Relaxed crystal structures

Y5Sb4Te (Immm), relaxed in r2SCAN+rVV10:
{"group": "Immm", "cell": {"a": 4.369, "b": 6.173, "c": 21.838}, "sites": [["Y", "2a", 0, 0, 0], ["Y", "4i", 0, 0, 0.1994], ["Y", "4i", 0, 0, 0.3955], ["Sb", "4j", 0.5, 0, 0.0989], ["Sb", "4j", 0.5, 0, 0.2993], ["Te", "2d", 0.5, 0, 0.5]]}

Sn4SbTe5 (I4/mmm), relaxed in r2SCAN+rVV10:
{"group": "I4/mmm", "cell": {"a": 4.479, "c": 31.394}, "sites": [["Sb", "2a", 0, 0, 0], ["Sn", "4e", 0, 0, 0.2001], ["Sn", "4e", 0, 0, 0.4005], ["Te", "2b", 0, 0, 0.5], ["Te", "4e", 0, 0, 0.0994], ["Te", "4e", 0, 0, 0.2999]]}

Sn5SbTe4 (I4/m), relaxed in r2SCAN+rVV10:
{"group": "I4/m", "cell": {"a": 9.939, "c": 6.243}, "sites": [["Sb", "2a", 0, 0, 0], ["Sn", "2b", 0, 0, 0.5], ["Sn", "8h", 0.2908, 0.0991, 0], ["Te", "8h", 0.2, 0.3998, 0]]}

Y5SbTe4 (I4/mmm), relaxed in r2SCAN+rVV10:
{"group": "I4/mmm", "cell": {"a": 4.305, "c": 31.462}, "sites": [["Y", "2a", 0, 0, 0], ["Y", "4e", 0, 0, 0.2098], ["Y", "4e", 0, 0, 0.4062], ["Sb", "2b", 0, 0, 0.5], ["Te", "4e", 0, 0, 0.1032], ["Te", "4e", 0, 0, 0.307]]}

Ag2SbTe (P-6m2), relaxed in r2SCAN+rVV10:
{"group": "P-6m2", "cell": {"a": 4.411, "c": 5.72}, "sites": [["Ag", "2g", 0, 0, 0.2448], ["Sb", "1c", "1/3", "2/3", 0], ["Te", "1f", "2/3", "1/3", 0.5]]}

Cd2SbTe (P-6m2), relaxed in r2SCAN+rVV10:
{"group": "P-6m2", "cell": {"a": 4.092, "c": 7.498}, "sites": [["Cd", "2g", 0, 0, 0.2537], ["Sb", "1c", "1/3", "2/3", 0], ["Te", "1f", "2/3", "1/3", 0.5]]}
